Relaxed crystal structures

MoOCl4 (P-1), relaxed in r2SCAN+D4:
{"group": "P-1", "cell": {"a": 6.158, "b": 7.273, "c": 7.027, "alpha": 103.65, "beta": 91.76, "gamma": 107.8}, "sites": [["Mo", "2i", 0.0741, 0.223, 0.2723], ["O", "2i", 0.0023, 0.2787, 0.498], ["Cl", "2i", 0.1726, 0.6743, 0.8937], ["Cl", "2i", 0.1884, 0.103, 0.851], ["Cl", "2i", 0.3387, 0.0704, 0.3184], ["Cl", "2i", 0.3643, 0.503, 0.2654]]}

MoO2Br2 (Cc), relaxed in r2SCAN+D4:
{"group": "Cc", "cell": {"a": 15.559, "b": 3.921, "c": 7.672, "beta": 104.11}, "sites": [["Mo", "4a", 0, 0.0676, 0], ["O", "4a", 0, 0.5045, -0.0199], ["O", "4a", 0, 0.0109, 0.2249], ["Br", "4a", 0.1596, -0.0218, 0.0356], ["Br", "4a", -0.1595, -0.022, -0.1221]]}

Zn2MoO4Br2 (C2), relaxed in r2SCAN+D4:
{"group": "C2", "cell": {"a": 9.679, "b": 6.335, "c": 6.64, "beta": 87.54}, "sites": [["Mo", "2a", 0, 0.416, 0], ["Zn", "4c", 0.2621, 0.2219, 0.3096], ["O", "4c", 0.1215, 0.2549, 0.1168], ["O", "4c", 0.4155, 0.0798, 0.1818], ["Br", "4c", 0.3241, 0.588, 0.3732]]}

Hg3MoO6 (R3m), relaxed in r2SCAN+D4:
{"group": "R3m", "cell": {"a": 7.049, "c": 11.205}, "sites": [["Hg", "9b", 0.1637, 0.8363, 0], ["Mo", "3a", 0, 0, 0.6016], ["O", "3a", 0, 0, 0.0506], ["O", "3a", 0, 0, 0.3149], ["O", "3a", 0, 0, 0.7544], ["O", "9b", 0.139, 0.861, 0.5508]]}

HgMoO4 (I41/a), relaxed in r2SCAN+D4:
{"group": "I4_1/a", "origin": 2, "cell": {"a": 5.233, "c": 11.272}, "sites": [["Mo", "4a", 0, 0.25, 0.125], ["Hg", "4b", 0, 0.25, 0.625], ["O", "16f", 0.1534, 0.011, 0.2119]]}

HgMoO4 (Pmn21), relaxed in r2SCAN+D4:
{"group": "Pmn2_1", "cell": {"a": 6.941, "b": 5.912, "c": 4.508}, "sites": [["Mo", "2a", 0, 0.3257, 0], ["Hg", "2a", 0, 0.8335, 0.5752], ["O", "2a", 0, 0.6112, 0.0994], ["O", "2a", 0, 0.3289, 0.6165], ["O", "4b", 0.2093, 0.1649, 0.1088]]}

LiCuMoO4 (I-4), relaxed in r2SCAN+D4:
{"group": "I-4", "cell": {"a": 4.608, "c": 8.63}, "sites": [["Mo", "2a", 0, 0, 0], ["Li", "2c", 0, 0.5, 0.25], ["Cu", "2d", 0, 0.5, 0.75], ["O", "8g", 0.2128, 0.2256, 0.1238]]}

HgMoO4 (I41/amd), relaxed in r2SCAN+D4:
{"group": "I4_1/amd", "origin": 2, "cell": {"a": 7.135, "c": 6.966}, "sites": [["Hg", "4a", 0, 0.75, 0.125], ["Mo", "4b", 0, 0.25, 0.375], ["O", "16h", 0, 0.0514, 0.2239]]}

HgMoO4 (P2/c), relaxed in r2SCAN+D4:
{"group": "P2/c", "cell": {"a": 5.195, "b": 5.872, "c": 5.07, "beta": 90.71}, "sites": [["Mo", "2e", 0, 0.19, 0.25], ["Hg", "2f", 0.5, 0.7197, 0.25], ["O", "4g", 0.1967, 0.9065, 0.4576], ["O", "4g", 0.2331, 0.375, 0.3845]]}

ZnMoO4 (P2/c), relaxed in r2SCAN+D4:
{"group": "P2/c", "cell": {"a": 4.663, "b": 5.718, "c": 4.86, "beta": 90.04}, "sites": [["Mo", "2e", 0, 0.1901, 0.25], ["Zn", "2f", 0.5, 0.6863, 0.25], ["O", "4g", 0.2181, 0.8948, 0.4398], ["O", "4g", 0.2558, 0.3778, 0.4058]]}
